Computed properties of BaAlBSnO6 (R3)

This crystal was modelled from BaB2SnO6 (R-3; itself a constructed crystal) by replacing 50% of the B by Al in an ordered pattern.

We optimised the atoms and lattice with plane-wave r2SCAN, keeping the symmetry. We then ran the hybrid HSE06 on the result. For comparison we relaxed it with PBEsol and the machine-learned potential MACE-MPA-0.

Computing times, on virtual CPUs of a shared Intel Xeon server
Method | k-points | One run
r2SCAN | 6×6×6 | 2.3 min on 1 CPU
PBEsol | 6×6×6 | 82 s on 1 CPU
r2SCAN (second run) | 6×6×6 | 55 s on 1 CPU
HSE06 | 3×3×3 | 56 s on 1 CPU
DD-RSH-CAM | 3×3×3 | 92 s on 1 CPU
MACE-MPA-0 | n/a | under 1 s on 1 CPU
One run is the wall time to compute the 10-atom cell from scratch, at fixed geometry with those k-points, plus any analysis of its bands, orbitals and charges, which differs between methods. One run of DD-RSH-CAM leaves out the run for its permittivity.

The crystal is trigonal, R3 (No. 146, hexagonal axes), with a = 5.183 Å, c = 18.066 Å. Its sites are Al 3a (0, 0, 0.7937); B 3a (0, 0, 0.2236); O 9b (0.0008, 0.3806, 0.0997), 9b (0.2596, 0.2798, 0.2263); Sn 3a (0, 0, 0.4981); Ba 3a (0, 0, 0.0066). Ba has 6 O at 2.59 to 2.85 Å; Al has 3 O at 1.70 Å; Sn has 6 O at 2.00 to 2.15 Å.

Property | r2SCAN | HSE06 | PBEsol | MACE-MPA-0
Band gap (eV) | 3.92 | 4.97 | 3.03 | n/a
Formation energy (eV/atom) | −2.558 | n/a | −2.406 | −2.494
Volume per atom (Å³) | 14.01 | n/a | 13.81 | 14.58
Mean static permittivity | 16.7 | n/a | 16.3 | n/a
Harmonic-mean electron mass (m_e) | 0.484 | n/a | 0.499 | n/a
Mean electronic permittivity | 3.11 | n/a | 3.39 | n/a

In r2SCAN the gap is indirect; the valence edge is mainly O p. The hybrid DD-RSH-CAM in a DFT program disagrees on the band gap, giving 7.05 eV.

At 0 K, r2SCAN finds no imaginary vibration at the zone centre, though PBEsol finds it unstable against strain.